Relaxed structures: P212121 KAs(010) on R-3m NaLuS2(0001)

1 cell of KAs(010) on 6 of NaLuS2(0001), with [100] along [1-100]; the film is strained by +4.6% and +0.4% in the plane and −1.9% along its normal. The learned potential PET-MAD placed the film on the substrate, for up to three pairs of terminations. DFT then relaxed up to 6 Å on each side of the interface, with the rest of the substrate held and the rest of the film rigid, and the same atoms of each slab alone.

The interface (28 As, 28 K, 18 Lu, 18 Na and 36 S atoms), relaxed in r2SCAN+rVV10:
128
Lattice="-5.7972 -3.347 0 5.7972 -10.0411 0 0 0 57.6" pbc="T T F"
Na 1.907 -10.055 6.951
Na -0.026 -6.708 6.951
Na -1.958 -3.361 6.951
S 1.935 -7.807 8.32
S 0.003 -4.46 8.32
S -1.93 -1.113 8.32
S -0.007 -11.159 8.362
S -1.94 -7.812 8.362
S -3.872 -4.465 8.362
Lu 1.908 -12.283 9.848
Lu -0.024 -8.936 9.848
Lu 3.878 -8.919 9.819
Lu -1.957 -5.589 9.848
Lu 1.946 -5.572 9.819
Lu 0.013 -2.224 9.819
S 1.944 -10.032 11.316
S 0.012 -6.685 11.316
S 3.851 -6.701 11.322
S 1.918 -3.354 11.322
S -1.921 -3.338 11.316
S -0.014 -0.007 11.322
Na 0 -11.157 13.097
Na -1.932 -7.81 13.097
Na 1.932 -7.81 13.097
Na -3.865 -4.463 13.097
Na 0 -4.463 13.097
Na -1.932 -1.116 13.097
S 0 -8.925 14.889
S 3.865 -8.925 14.889
S -1.932 -5.578 14.889
S 1.932 -5.578 14.889
S -3.865 -2.231 14.889
S 0 -2.231 14.889
Lu 1.932 -10.041 16.366
Lu 0 -6.694 16.366
Lu 3.865 -6.694 16.366
Lu -1.932 -3.347 16.366
Lu 1.932 -3.347 16.366
Lu 0 0 16.366
S 0 -11.157 17.845
S -1.932 -7.81 17.845
S 1.932 -7.81 17.845
S -3.865 -4.463 17.845
S 0 -4.463 17.845
S -1.932 -1.116 17.845
Na 0 -8.925 19.636
Na 3.865 -8.925 19.636
Na -1.932 -5.578 19.636
Na 1.932 -5.578 19.636
Na -3.865 -2.231 19.636
Na 0 -2.231 19.636
S -0.009 -13.359 21.444
S -3.855 -6.693 21.403
S 0.013 -6.719 21.431
S -1.937 -3.33 21.424
S 1.914 -10.041 21.473
S 3.872 -6.714 21.457
Lu 3.871 -11.14 22.908
Lu -1.938 -7.827 22.907
Lu -3.87 -4.467 22.873
Lu 0.023 -4.47 22.87
Lu -0.026 -11.151 22.964
Lu 1.941 -7.805 22.954
S -1.931 -5.586 24.306
S 0.024 -2.228 24.347
S 1.92 -12.277 24.41
S -0.011 -8.902 24.443
S 1.933 -5.562 24.37
S 3.865 -8.957 24.465
Na -1.899 -3.381 25.86
Na 1.867 -10.054 25.991
Na 0.008 -6.582 26.022
K -3.706 -6.691 26.68
K 0.061 -0.231 26.78
As -0.607 -4.599 28.041
As -2.957 -3.874 28.439
K 3.123 -6.93 29.834
As 1.107 -4.196 29.77
As -4.333 -5.107 30.06
K -1.459 -6.649 30.225
As 0.58 -9.067 30.883
K -1.54 -2.674 31.111
K 0.558 -12.308 31.369
As 2.903 -9.61 31.664
As -1.258 -9.082 32.6
K 1.067 -6.358 32.851
K -3.53 -6.268 33.068
As 3.811 -8.04 33.342
As -0.967 -4.106 34.194
K 1.173 -10.253 34.461
K -0.994 -0.826 34.746
As -3.312 -3.526 34.914
As 0.891 -4.091 35.871
K -1.413 -6.79 36.038
K 3.106 -6.898 36.322
As -4.24 -5.12 36.598
As 0.547 -9.063 37.441
K -1.599 -2.914 37.718
K 0.565 -12.335 37.999
As 2.89 -9.643 38.167
As -1.298 -9.065 39.123
K 0.99 -6.373 39.288
K -3.53 -6.268 39.576
As 3.811 -8.04 39.849
As -0.967 -4.106 40.701
K 1.173 -10.253 40.968
K -0.994 -0.826 41.254
As -3.312 -3.526 41.421
As 0.891 -4.091 42.379
K -1.413 -6.79 42.545
K 3.106 -6.898 42.829
As -4.24 -5.12 43.105
As 0.547 -9.063 43.948
K -1.599 -2.914 44.225
K 0.565 -12.335 44.506
As 2.894 -9.643 44.685
As -1.282 -9.118 45.657
K 1.069 -6.439 45.921
K -3.568 -6.338 45.987
As 3.824 -8.09 46.412
As -1.107 -4.253 47.116
K 1.153 -10.341 47.44
K -0.906 -0.987 47.575
As -3.403 -3.617 47.9
As 0.776 -4.192 48.726
K -1.677 -7.028 48.895
As -4.36 -5.259 49.587
K -1.67 -3.373 50.625

The strained slab of P212121 KAs(010) alone (28 As and 28 K atoms), relaxed in r2SCAN+rVV10:
56
Lattice="-5.7972 -3.347 0 5.7972 -10.0411 0 0 0 38.4" pbc="T T F"
K -3.985 -6.021 7.228
As -1.15 -4.083 8.25
K -1.372 -0.876 9.026
As -3.452 -3.51 9.112
As 0.759 -4.078 9.935
K -1.505 -6.579 10.279
K 2.939 -6.773 10.448
As -4.428 -5.124 10.733
As 0.484 -8.973 11.46
K 0.536 -12.2 11.906
K -1.691 -2.905 11.862
As 2.85 -9.553 12.174
As -1.313 -9.032 13.191
K 0.998 -6.373 13.448
K -3.528 -6.255 13.629
As 3.813 -8.026 13.902
As -0.966 -4.093 14.754
K 1.175 -10.24 15.021
K -0.992 -0.812 15.307
As -3.31 -3.513 15.475
As 0.892 -4.078 16.432
K -1.412 -6.776 16.599
K 3.107 -6.885 16.883
As -4.239 -5.107 17.158
As 0.548 -9.049 18.001
K -1.598 -2.901 18.278
K 0.566 -12.322 18.56
As 2.891 -9.63 18.728
As -1.296 -9.052 19.683
K 0.991 -6.36 19.848
K -3.528 -6.255 20.136
As 3.813 -8.026 20.409
As -0.966 -4.093 21.261
K 1.175 -10.24 21.528
K -0.992 -0.812 21.814
As -3.31 -3.513 21.982
As 0.892 -4.078 22.939
K -1.412 -6.776 23.106
K 3.107 -6.885 23.39
As -4.239 -5.107 23.666
As 0.548 -9.049 24.509
K -1.598 -2.901 24.786
K 0.566 -12.322 25.067
As 2.896 -9.63 25.246
As -1.28 -9.105 26.217
K 1.071 -6.426 26.481
K -3.567 -6.325 26.548
As 3.825 -8.077 26.972
As -1.105 -4.24 27.677
K 1.154 -10.328 28
K -0.904 -0.974 28.136
As -3.401 -3.604 28.461
As 0.777 -4.179 29.287
K -1.675 -7.014 29.456
As -4.358 -5.246 30.148
K -1.668 -3.36 31.186
